Relaxed structures from a DFT study of the reaction Ge2H6(g) → Ge2H5* + H* (dissociative adsorption) at the two atoms of one dimer (bare Si and bare Si) on clean Si(001)-2×1

They can include metastable forms and reference structures, such as a clean host or a free molecule. Learned potentials proposed many of the starting structures, and made any amorphous part.

A slab (Ge2H38Si112), relaxed in r2SCAN+rVV10 with the first 64 atoms held:
152
Lattice="15.3748 0 0 0 15.3748 0 0 0 27.5" pbc="T T F"
H 1.922 0.789 6
H 5.766 0.789 6
H 9.609 0.789 6
H 13.453 0.789 6
H 1.922 3.055 6
H 5.766 3.055 6
H 9.609 3.055 6
H 13.453 3.055 6
H 1.922 4.633 6
H 5.766 4.633 6
H 9.609 4.633 6
H 13.453 4.633 6
H 1.922 6.899 6
H 5.766 6.899 6
H 9.609 6.899 6
H 13.453 6.899 6
H 1.922 8.476 6
H 5.766 8.476 6
H 9.609 8.476 6
H 13.453 8.476 6
H 1.922 10.742 6
H 5.766 10.742 6
H 9.609 10.742 6
H 13.453 10.742 6
H 1.922 12.32 6
H 5.766 12.32 6
H 9.609 12.32 6
H 13.453 12.32 6
H 1.922 14.586 6
H 5.766 14.586 6
H 9.609 14.586 6
H 13.453 14.586 6
Si 1.922 1.922 6.968
Si 5.766 1.922 6.968
Si 9.609 1.922 6.968
Si 13.453 1.922 6.968
Si 1.922 5.766 6.968
Si 5.766 5.766 6.968
Si 9.609 5.766 6.968
Si 13.453 5.766 6.968
Si 1.922 9.609 6.968
Si 5.766 9.609 6.968
Si 9.609 9.609 6.968
Si 13.453 9.609 6.968
Si 1.922 13.453 6.968
Si 5.766 13.453 6.968
Si 9.609 13.453 6.968
Si 13.453 13.453 6.968
Si 0 1.922 8.327
Si 3.844 1.922 8.327
Si 7.687 1.922 8.327
Si 11.531 1.922 8.327
Si 0 5.766 8.327
Si 3.844 5.766 8.327
Si 7.687 5.766 8.327
Si 11.531 5.766 8.327
Si 0 9.609 8.327
Si 3.844 9.609 8.327
Si 7.687 9.609 8.327
Si 11.531 9.609 8.327
Si 0 13.453 8.327
Si 3.844 13.453 8.327
Si 7.687 13.453 8.327
Si 11.531 13.453 8.327
Si 3.866 -0.001 9.691
Si 7.63 -0.001 9.686
Si 11.548 0.003 9.684
Si 15.315 0 9.681
Si 3.902 3.841 9.679
Si 7.667 3.84 9.679
Si 11.586 3.843 9.686
Si 15.35 3.845 9.688
Si 3.863 7.688 9.688
Si 7.646 7.688 9.689
Si 11.555 7.687 9.684
Si 15.31 7.686 9.682
Si 3.901 11.532 9.678
Si 7.666 11.535 9.677
Si 11.589 11.53 9.682
Si 15.348 11.531 9.684
Si 9.584 0.005 10.947
Si 1.949 3.843 10.938
Si 9.625 3.84 10.943
Si 1.89 7.686 10.941
Si 1.946 11.535 10.932
Si 9.627 11.543 10.932
Si 1.894 15.373 10.943
Si 9.601 7.697 10.961
Si 13.428 0.001 11.136
Si 5.79 3.83 11.132
Si 5.753 7.688 11.137
Si 13.429 7.686 11.147
Si 5.788 11.54 11.129
Si 13.473 11.524 11.146
Si 13.473 3.849 11.15
Si 5.746 15.369 11.152
Si 1.924 1.922 12.267
Si 9.612 1.924 12.279
Si 1.922 5.763 12.27
Si 9.667 5.761 12.267
Si 1.912 9.616 12.257
Si 9.666 9.633 12.267
Si 1.926 13.448 12.271
Si 9.625 13.46 12.259
Si 13.454 1.919 12.547
Si 5.75 5.755 12.529
Si 5.754 9.619 12.533
Si 13.448 13.455 12.539
Si 5.774 1.919 12.561
Si 13.436 5.768 12.566
Si 13.425 9.604 12.56
Si 5.78 13.442 12.563
Si 0.108 1.813 13.801
Si 7.798 1.791 13.829
Si 3.739 2.026 13.804
Si 11.433 2.014 13.808
Si 3.739 5.647 13.805
Si 7.784 5.742 13.767
Si 11.41 5.74 13.833
Si 0.101 5.869 13.801
Si 0.091 9.495 13.789
Si 7.799 9.645 13.76
Si 3.725 9.72 13.785
Si 11.405 9.661 13.831
Si 3.743 13.337 13.81
Si 11.434 13.327 13.803
Si 7.836 13.54 13.781
Si 0.099 13.56 13.795
Si 0.99 3.843 14.539
Si 8.77 3.778 14.546
Si 2.859 7.682 14.522
Si 8.808 7.69 14.53
Si 0.96 11.523 14.528
Si 2.854 15.369 14.534
Si 10.552 15.354 14.527
Si 8.72 11.579 14.728
Si 10.999 7.698 15.127
Si 10.974 3.856 15.243
Si 0.641 7.688 15.247
Si 3.217 3.836 15.269
Si 3.186 11.519 15.258
Si 11.032 11.514 15.304
Si 8.327 15.34 15.257
Si 0.63 15.37 15.258
H 5.476 8.859 16.026
H 5.88 12.611 16.253
H 8.124 11.567 16.377
Ge 6.692 11.678 17.133
Ge 5.945 9.404 17.369
H 7.133 8.589 17.868
H 4.81 9.369 18.381
H 7.111 12.355 18.434

A slab (Ge2H38Si112), relaxed in r2SCAN+rVV10 with the first 64 atoms held:
152
Lattice="15.3748 0 0 0 15.3748 0 0 0 27.5" pbc="T T F"
H 1.922 0.789 6
H 5.766 0.789 6
H 9.609 0.789 6
H 13.453 0.789 6
H 1.922 3.055 6
H 5.766 3.055 6
H 9.609 3.055 6
H 13.453 3.055 6
H 1.922 4.633 6
H 5.766 4.633 6
H 9.609 4.633 6
H 13.453 4.633 6
H 1.922 6.899 6
H 5.766 6.899 6
H 9.609 6.899 6
H 13.453 6.899 6
H 1.922 8.476 6
H 5.766 8.476 6
H 9.609 8.476 6
H 13.453 8.476 6
H 1.922 10.742 6
H 5.766 10.742 6
H 9.609 10.742 6
H 13.453 10.742 6
H 1.922 12.32 6
H 5.766 12.32 6
H 9.609 12.32 6
H 13.453 12.32 6
H 1.922 14.586 6
H 5.766 14.586 6
H 9.609 14.586 6
H 13.453 14.586 6
Si 1.922 1.922 6.968
Si 5.766 1.922 6.968
Si 9.609 1.922 6.968
Si 13.453 1.922 6.968
Si 1.922 5.766 6.968
Si 5.766 5.766 6.968
Si 9.609 5.766 6.968
Si 13.453 5.766 6.968
Si 1.922 9.609 6.968
Si 5.766 9.609 6.968
Si 9.609 9.609 6.968
Si 13.453 9.609 6.968
Si 1.922 13.453 6.968
Si 5.766 13.453 6.968
Si 9.609 13.453 6.968
Si 13.453 13.453 6.968
Si 0 1.922 8.327
Si 3.844 1.922 8.327
Si 7.687 1.922 8.327
Si 11.531 1.922 8.327
Si 0 5.766 8.327
Si 3.844 5.766 8.327
Si 7.687 5.766 8.327
Si 11.531 5.766 8.327
Si 0 9.609 8.327
Si 3.844 9.609 8.327
Si 7.687 9.609 8.327
Si 11.531 9.609 8.327
Si 0 13.453 8.327
Si 3.844 13.453 8.327
Si 7.687 13.453 8.327
Si 11.531 13.453 8.327
Si 3.86 0 9.685
Si 7.626 0 9.682
Si 11.548 0 9.685
Si 15.309 0 9.683
Si 3.908 3.844 9.682
Si 7.671 3.842 9.683
Si 11.592 3.844 9.685
Si 15.355 3.844 9.687
Si 3.862 7.686 9.683
Si 7.624 7.688 9.679
Si 11.546 7.688 9.685
Si 15.309 7.687 9.681
Si 3.91 11.531 9.681
Si 7.674 11.532 9.684
Si 11.592 11.531 9.685
Si 15.357 11.531 9.687
Si 1.889 -0.001 10.941
Si 9.581 0 10.942
Si 1.953 3.844 10.941
Si 9.636 3.845 10.944
Si 1.891 7.684 10.934
Si 9.576 7.688 10.939
Si 1.955 11.532 10.938
Si 9.638 11.529 10.948
Si 5.738 0.001 11.139
Si 13.424 0 11.145
Si 5.796 3.844 11.138
Si 13.478 3.845 11.147
Si 5.738 7.686 11.137
Si 13.425 7.687 11.141
Si 5.797 11.531 11.137
Si 13.479 11.531 11.146
Si 1.924 1.922 12.269
Si 9.61 1.921 12.269
Si 1.922 5.767 12.268
Si 9.605 5.765 12.263
Si 1.93 9.605 12.258
Si 9.609 9.607 12.268
Si 1.924 13.451 12.269
Si 9.609 13.454 12.271
Si 5.771 1.924 12.547
Si 5.777 5.765 12.544
Si 5.779 9.609 12.542
Si 5.77 13.453 12.544
Si 13.45 1.921 12.556
Si 13.445 5.769 12.555
Si 13.45 9.607 12.553
Si 13.451 13.454 12.556
Si 0.108 1.815 13.806
Si 7.796 1.819 13.802
Si 3.744 2.032 13.8
Si 11.421 2.031 13.811
Si 3.748 5.656 13.794
Si 11.399 5.679 13.782
Si 0.104 5.871 13.802
Si 7.798 5.889 13.807
Si 0.115 9.503 13.789
Si 7.796 9.484 13.808
Si 3.75 9.72 13.789
Si 11.408 9.696 13.786
Si 3.744 13.346 13.799
Si 11.422 13.349 13.811
Si 0.108 13.559 13.807
Si 7.792 13.558 13.804
Si 2.868 0.001 14.538
Si 10.528 0.003 14.543
Si 0.997 3.844 14.535
Si 8.675 3.856 14.527
Si 2.881 7.69 14.527
Si 1.001 11.53 14.533
Si 8.665 11.519 14.523
Si 10.604 7.688 14.711
Si 10.898 3.863 15.244
Si 0.655 7.692 15.244
Si 10.887 11.516 15.236
Si 0.644 0 15.258
Si 8.303 0.001 15.263
Si 3.222 3.848 15.261
Si 8.274 7.687 15.317
Si 3.228 11.528 15.256
H 11.214 7.793 16.349
H 13.281 6.43 16.403
H 13.91 10.244 16.355
Ge 12.519 7.442 17.243
Ge 13.584 9.559 17.673
H 11.866 6.773 18.448
H 14.854 9.274 18.462
H 12.617 10.401 18.492

A slab (Ge2H38Si112), relaxed in r2SCAN+rVV10 with the first 64 atoms held:
152
Lattice="15.3748 0 0 0 15.3748 0 0 0 27.5" pbc="T T F"
H 1.922 0.789 6
H 5.766 0.789 6
H 9.609 0.789 6
H 13.453 0.789 6
H 1.922 3.055 6
H 5.766 3.055 6
H 9.609 3.055 6
H 13.453 3.055 6
H 1.922 4.633 6
H 5.766 4.633 6
H 9.609 4.633 6
H 13.453 4.633 6
H 1.922 6.899 6
H 5.766 6.899 6
H 9.609 6.899 6
H 13.453 6.899 6
H 1.922 8.476 6
H 5.766 8.476 6
H 9.609 8.476 6
H 13.453 8.476 6
H 1.922 10.742 6
H 5.766 10.742 6
H 9.609 10.742 6
H 13.453 10.742 6
H 1.922 12.32 6
H 5.766 12.32 6
H 9.609 12.32 6
H 13.453 12.32 6
H 1.922 14.586 6
H 5.766 14.586 6
H 9.609 14.586 6
H 13.453 14.586 6
Si 1.922 1.922 6.968
Si 5.766 1.922 6.968
Si 9.609 1.922 6.968
Si 13.453 1.922 6.968
Si 1.922 5.766 6.968
Si 5.766 5.766 6.968
Si 9.609 5.766 6.968
Si 13.453 5.766 6.968
Si 1.922 9.609 6.968
Si 5.766 9.609 6.968
Si 9.609 9.609 6.968
Si 13.453 9.609 6.968
Si 1.922 13.453 6.968
Si 5.766 13.453 6.968
Si 9.609 13.453 6.968
Si 13.453 13.453 6.968
Si 0 1.922 8.327
Si 3.844 1.922 8.327
Si 7.687 1.922 8.327
Si 11.531 1.922 8.327
Si 0 5.766 8.327
Si 3.844 5.766 8.327
Si 7.687 5.766 8.327
Si 11.531 5.766 8.327
Si 0 9.609 8.327
Si 3.844 9.609 8.327
Si 7.687 9.609 8.327
Si 11.531 9.609 8.327
Si 0 13.453 8.327
Si 3.844 13.453 8.327
Si 7.687 13.453 8.327
Si 11.531 13.453 8.327
Si 3.86 0 9.685
Si 7.626 0 9.684
Si 11.546 0.001 9.684
Si 15.309 0 9.682
Si 3.907 3.843 9.682
Si 7.669 3.844 9.685
Si 11.593 3.843 9.682
Si 15.357 3.844 9.685
Si 3.861 7.688 9.686
Si 7.627 7.688 9.684
Si 11.548 7.686 9.683
Si 15.31 7.688 9.682
Si 3.909 11.531 9.68
Si 7.674 11.531 9.686
Si 11.597 11.531 9.68
Si 15.358 11.531 9.685
Si 1.889 0 10.939
Si 1.952 3.843 10.941
Si 9.638 3.842 10.941
Si 1.891 7.689 10.94
Si 9.584 7.687 10.943
Si 1.955 11.531 10.938
Si 9.645 11.53 10.94
Si 9.581 15.372 10.945
Si 5.737 0.001 11.142
Si 5.792 3.843 11.142
Si 13.48 3.843 11.141
Si 5.738 7.689 11.143
Si 13.423 7.69 11.141
Si 5.793 11.532 11.139
Si 13.481 11.532 11.141
Si 13.422 15.373 11.141
Si 1.919 1.92 12.268
Si 9.607 1.922 12.268
Si 1.919 5.767 12.267
Si 9.608 5.764 12.267
Si 1.923 9.611 12.268
Si 9.617 9.606 12.263
Si 1.921 13.453 12.267
Si 9.613 13.452 12.267
Si 13.448 1.92 12.549
Si 5.762 5.764 12.549
Si 13.449 5.767 12.547
Si 5.766 13.452 12.548
Si 13.443 13.452 12.549
Si 5.764 1.923 12.553
Si 5.769 9.613 12.55
Si 13.445 9.611 12.551
Si 0.101 1.809 13.801
Si 7.793 1.813 13.807
Si 3.734 2.03 13.805
Si 11.421 2.024 13.803
Si 3.734 5.662 13.803
Si 11.422 5.662 13.801
Si 0.101 5.875 13.8
Si 7.79 5.867 13.8
Si 0.102 9.504 13.798
Si 7.815 9.521 13.771
Si 3.74 9.721 13.805
Si 11.422 9.733 13.814
Si 3.737 13.349 13.801
Si 11.42 13.334 13.811
Si 0.101 13.561 13.798
Si 7.807 13.55 13.777
Si 2.845 0.001 14.535
Si 0.977 3.842 14.534
Si 8.684 3.842 14.538
Si 2.849 7.692 14.534
Si 10.544 7.698 14.524
Si 0.983 11.533 14.536
Si 10.537 15.364 14.527
Si 8.597 11.536 14.7
Si 8.315 7.697 15.229
Si 8.313 15.359 15.245
Si 3.199 3.846 15.257
Si 10.907 3.844 15.258
Si 0.624 7.69 15.259
Si 3.21 11.536 15.261
Si 10.922 11.535 15.31
Si 0.621 15.371 15.265
H 7.852 11.701 16.266
H 6.039 10.049 16.59
Ge 7.055 10.847 17.392
H 9.962 9.47 17.736
H 6.38 12.004 18.121
Ge 8.741 9.644 18.619
H 8.157 8.304 19.03
H 9.086 10.481 19.844
